Relaxed structures: Pm-3m LaZn(110) on P21 HfZrO4(10-2) [ferroelectric hafnia (210)]

3 cells of LaZn(110) on 1 of HfZrO4(10-2), with [1-10] along [010]; the film is strained by +1.4% and −4.2% in the plane and +1.1% along its normal. The learned potential PET-MAD placed the film on the substrate, for up to three pairs of terminations. DFT then relaxed up to 6 Å on each side of the interface, with the rest of the substrate held and the rest of the film rigid, and the same atoms of each slab alone.

The interface (16 Hf, 15 La, 64 O, 15 Zn and 16 Zr atoms), relaxed in r2SCAN+rVV10:
126
Lattice="5.0603 0 0 0 11.3616 0 0 0 44.8" pbc="T T F"
O 1.368 4.872 7.063
O 1.587 10.679 7.105
Zr 2.374 6.415 7.739
Hf 0.441 0.662 7.93
O 1.16 8.015 7.885
O 1.599 2.275 8.055
O 4.154 2.334 8.134
O 3.64 8.148 8.053
Zr 0.257 3.958 8.492
O 4.137 5.685 8.453
Hf 2.388 9.625 8.613
O 4.069 10.917 8.801
Hf 4.942 7.504 9.475
O 1.514 0.152 9.613
O 1.582 6.122 9.565
Zr 2.731 2.023 9.752
O 1.373 3.62 10.198
O 1.186 8.995 10.301
O 3.886 3.712 10.395
O 3.704 9.056 10.494
O 4.38 1.262 10.815
Zr 4.965 10.682 10.851
O 4.27 6.402 11.105
Hf 2.571 5.185 11.151
O 1.856 1.8 11.846
Hf 0.066 2.923 11.903
O 1.8 6.89 12.19
Zr 2.492 8.789 12.185
O 1.254 10.521 12.511
O 1.252 4.476 12.674
O 3.782 10.608 12.657
O 3.784 4.562 12.821
Zr 5.04 6.275 13.139
O 4.362 8.197 13.108
Hf 2.516 0.738 13.44
O 4.335 1.874 13.437
O 1.805 8.74 14.222
Hf 5.046 9.876 14.219
Zr 2.51 4.338 14.52
O 1.832 2.416 14.55
O 1.254 6.051 14.838
O 1.252 0.006 15.002
O 3.782 6.138 14.984
O 3.784 0.092 15.148
O 4.362 3.728 15.436
Zr 5.04 1.806 15.466
Hf 2.516 7.629 15.767
O 4.335 8.765 15.764
O 1.805 4.27 16.549
Hf 5.046 5.406 16.546
Zr 2.51 11.23 16.847
O 1.832 9.308 16.877
O 1.254 1.581 17.165
O 3.782 1.668 17.311
O 1.252 6.898 17.329
O 3.784 6.984 17.475
Zr 5.04 8.697 17.793
O 4.362 10.619 17.763
Hf 2.516 3.16 18.094
O 4.335 4.296 18.091
Hf 5.046 0.936 18.873
O 1.805 11.162 18.876
O 1.832 4.838 19.204
Zr 2.51 6.76 19.174
O 1.254 8.473 19.492
O 3.782 8.56 19.639
O 1.252 2.428 19.656
O 3.783 2.535 19.837
Zr 5.042 4.245 20.13
O 4.333 6.144 20.12
Hf 2.553 10.075 20.406
O 4.364 11.238 20.444
O 1.746 6.641 21.22
Hf 0.007 7.831 21.208
O 1.837 0.389 21.505
Zr 2.474 2.319 21.498
O 1.208 3.962 21.836
O 1.326 9.305 21.931
O 3.739 4.096 22.005
O 3.88 9.468 22.103
Zr 0.101 11.126 22.489
O 4.115 1.598 22.613
Hf 2.495 5.595 22.826
O 4.155 6.931 22.799
O 1.51 2.052 23.546
Hf 4.96 3.393 23.585
Zr 2.714 9.058 23.754
O 1.697 7.297 23.896
O 1.449 10.654 24.169
O 1.248 4.787 24.304
O 4.01 10.851 24.26
O 3.775 5.032 24.482
Hf 2.732 0.954 24.713
Zr 0.044 6.565 24.855
O 3.956 2.508 25.111
O 3.997 8.305 25.182
La 0.186 10.159 26.291
La 2.741 4.1 26.471
Zn 0.435 1.943 27.314
La 2.741 7.859 27.347
Zn 2.695 0.502 27.512
Zn 0.264 6.068 27.556
Zn 2.477 10.047 29.378
Zn 2.452 2.237 29.531
Zn 2.429 5.842 29.573
La 5.013 0.391 29.829
La 5.012 4.114 29.796
La 5.002 8.027 29.977
La 2.543 0.346 32.462
Zn 0.013 2.239 32.462
La 2.543 4.133 32.462
Zn 0.013 6.027 32.462
La 2.543 7.92 32.462
Zn 0.013 9.814 32.462
La 0.013 0.334 35.003
La 0.013 4.121 35.003
La 0.013 7.908 35.003
Zn 2.546 2.238 35.351
Zn 2.546 6.025 35.351
Zn 2.546 9.812 35.351
Zn 0.016 2.242 37.504
Zn 0.016 6.029 37.504
Zn 0.016 9.816 37.504
La 2.546 0.35 37.843
La 2.546 4.138 37.843
La 2.546 7.925 37.843

The strained slab of Pm-3m LaZn(110) alone (15 La and 15 Zn atoms), relaxed in r2SCAN+rVV10:
30
Lattice="5.0603 0 0 0 11.3616 0 0 0 24" pbc="T T F"
La 2.589 0.293 6.645
La 2.588 4.082 6.649
La 2.589 7.871 6.647
Zn 0.058 2.185 6.959
Zn 0.058 5.976 6.958
Zn 0.058 9.764 6.958
Zn 2.591 2.185 9.118
Zn 2.592 5.977 9.118
Zn 2.592 9.763 9.119
La 0.061 0.292 9.447
La 0.061 4.08 9.445
La 0.061 7.868 9.445
La 2.587 0.296 11.991
Zn 0.057 2.19 11.991
La 2.587 4.083 11.991
Zn 0.057 5.977 11.991
La 2.587 7.871 11.991
Zn 0.057 9.764 11.991
La 0.057 0.284 14.531
La 0.057 4.072 14.531
La 0.057 7.859 14.531
Zn 2.59 2.188 14.88
Zn 2.59 5.976 14.88
Zn 2.59 9.763 14.88
Zn 0.06 2.192 17.033
Zn 0.06 5.979 17.033
Zn 0.06 9.767 17.033
La 2.59 0.301 17.372
La 2.59 4.088 17.372
La 2.59 7.875 17.372
